Relaxed point defects in SbGe3Te2 (P3m1)

Each is one defect in a periodic cell, named by the atoms that it adds and removes. Nearby atoms may have rearranged, and its site needn't be the most stable one. Unless it was free, the lattice is the bulk crystal's, which may come from another functional.

P in place of one Ge atom (Ge26PSb9Te18), relaxed in r2SCAN:
54
Lattice="12.2439 0 0 -6.122 10.6036 0 24.4879 14.1381 11.4288" pbc="T T T"
Sb 2.003 3.512 0.088
Sb 6.126 3.532 0.147
Sb 10.247 3.512 0.09
Sb 0.006 7.063 0.119
Sb 4.082 7.073 0.147
Sb 8.169 7.073 0.148
Sb -2.043 10.612 0.119
Sb 2.053 10.61 0.117
Sb 6.125 10.653 0.09
P 12.248 2.359 1.24
Ge 4.06 2.347 1.435
Ge 8.19 2.345 1.434
Ge 2.022 5.877 1.435
Ge 6.125 5.892 1.422
Ge 10.233 5.881 1.433
Ge 0.006 9.428 1.401
Ge 4.085 9.455 1.434
Ge 8.168 9.456 1.433
Te 14.288 8.249 3.964
Te 18.372 8.25 3.976
Te 10.209 8.251 3.967
Te 8.175 11.779 3.976
Te 12.247 11.784 3.964
Te 16.32 11.779 3.961
Te 6.126 15.328 3.976
Te 10.208 15.319 3.979
Te 14.29 15.32 3.976
Ge 12.248 7.064 5.437
Ge 16.33 7.073 5.446
Ge 20.411 7.072 5.447
Ge 10.201 10.609 5.437
Ge 14.299 10.612 5.427
Ge 18.366 10.606 5.441
Ge 8.168 14.142 5.447
Ge 12.25 14.14 5.446
Ge 16.327 14.137 5.441
Te 18.37 12.962 7.834
Te 22.451 12.958 7.823
Te 26.536 12.957 7.825
Te 16.336 16.498 7.824
Te 20.407 16.498 7.823
Te 24.495 16.498 7.8
Te 14.293 20.036 7.824
Te 18.372 20.032 7.843
Te 22.449 20.037 7.825
Ge 20.41 11.786 9.343
Ge 24.493 11.776 9.326
Ge 28.575 11.785 9.348
Ge 18.372 15.317 9.343
Ge 22.455 15.32 9.313
Ge 26.534 15.316 9.316
Ge 16.341 18.86 9.322
Ge 20.405 18.858 9.326
Ge 24.491 18.855 9.316

P in place of one Sb atom (Ge27PSb8Te18), relaxed in r2SCAN:
54
Lattice="12.2439 0 0 -6.122 10.6036 0 24.4879 14.1381 11.4288" pbc="T T T"
Sb 2.04 3.499 0.13
Sb 6.122 3.535 0.126
Sb 10.204 3.499 0.13
Sb 0 7.069 0.127
Sb 4.112 7.088 0.13
Sb 8.132 7.088 0.13
Sb -2.072 10.621 0.13
Sb 2.072 10.621 0.13
P 6.122 10.604 0.252
Ge 12.244 2.15 1.329
Ge 4.26 9.529 1.329
Ge 7.984 9.529 1.329
Ge 4.088 2.36 1.428
Ge 8.156 2.36 1.428
Ge 2.045 5.889 1.408
Ge 6.122 5.883 1.428
Ge 10.199 5.889 1.408
Ge 0 9.43 1.408
Te 18.366 8.262 3.94
Te 8.15 11.774 3.94
Te 16.338 11.774 3.94
Te 10.201 8.249 3.96
Te 14.287 8.249 3.96
Te 12.244 11.779 3.959
Te 6.122 15.313 3.96
Te 10.201 15.318 3.959
Te 14.287 15.318 3.959
Ge 12.244 7.069 5.427
Ge 16.33 7.074 5.428
Ge 20.402 7.074 5.428
Ge 10.197 10.605 5.428
Ge 14.291 10.605 5.428
Ge 18.366 10.604 5.432
Ge 8.161 14.132 5.428
Ge 12.244 14.138 5.433
Ge 16.327 14.132 5.428
Te 18.366 12.961 7.826
Te 22.448 12.961 7.829
Te 26.527 12.961 7.829
Te 16.317 16.49 7.834
Te 20.415 16.49 7.834
Te 24.488 16.493 7.829
Te 14.285 20.029 7.826
Te 18.366 20.039 7.834
Te 22.446 20.029 7.826
Ge 20.406 11.781 9.331
Ge 24.488 11.762 9.34
Ge 28.57 11.781 9.331
Ge 18.366 15.312 9.343
Ge 22.43 15.326 9.34
Ge 26.545 15.326 9.34
Ge 16.321 18.853 9.343
Ge 20.41 18.853 9.343
Ge 24.488 18.852 9.331

P in place of one Te atom (Ge27PSb9Te17), relaxed in r2SCAN:
54
Lattice="12.2439 0 0 -6.122 10.6036 0 24.4879 14.1381 11.4288" pbc="T T T"
Sb 2.043 3.536 0.13
Sb 10.201 3.536 0.13
Sb 6.122 3.554 0.148
Sb 0 7.09 0.106
Sb 4.098 7.06 0.148
Sb 8.146 7.06 0.148
Sb -2.022 10.593 0.106
Sb 2.022 10.593 0.106
Sb 6.122 10.6 0.13
Ge 4.086 2.349 1.4
Ge 8.158 2.349 1.4
Ge 12.244 2.356 1.405
Ge 2.037 5.898 1.4
Ge 6.122 5.891 1.444
Ge 10.207 5.898 1.4
Ge 0 9.425 1.431
Ge 4.073 9.425 1.4
Ge 8.171 9.425 1.4
Te 10.199 8.245 3.969
Te 14.289 8.245 3.969
Te 18.366 8.265 4.017
Te 8.162 11.782 3.979
Te 12.244 11.786 3.969
Te 16.326 11.782 3.979
Te 6.122 15.316 3.979
Te 10.188 15.307 4.017
Te 14.3 15.307 4.017
Ge 12.244 7.068 5.438
Ge 10.202 10.604 5.438
Ge 14.286 10.604 5.438
Ge 16.317 7.074 5.476
Ge 20.415 7.074 5.476
Ge 18.366 10.633 5.49
Ge 8.137 14.123 5.49
Ge 12.244 14.129 5.476
Ge 16.351 14.123 5.49
Te 22.409 12.962 7.81
Te 26.567 12.962 7.81
Te 16.342 16.46 7.81
Te 20.39 16.46 7.81
Te 24.488 16.494 7.827
Te 18.366 20.029 7.824
Te 14.263 20.061 7.81
Te 22.469 20.061 7.81
P 18.366 12.96 7.859
Ge 20.145 11.932 9.17
Ge 28.83 11.932 9.17
Ge 18.366 15.015 9.17
Ge 24.488 11.783 9.326
Ge 22.43 15.306 9.309
Ge 26.546 15.306 9.309
Ge 16.324 18.85 9.326
Ge 20.407 18.85 9.326
Ge 24.488 18.87 9.309
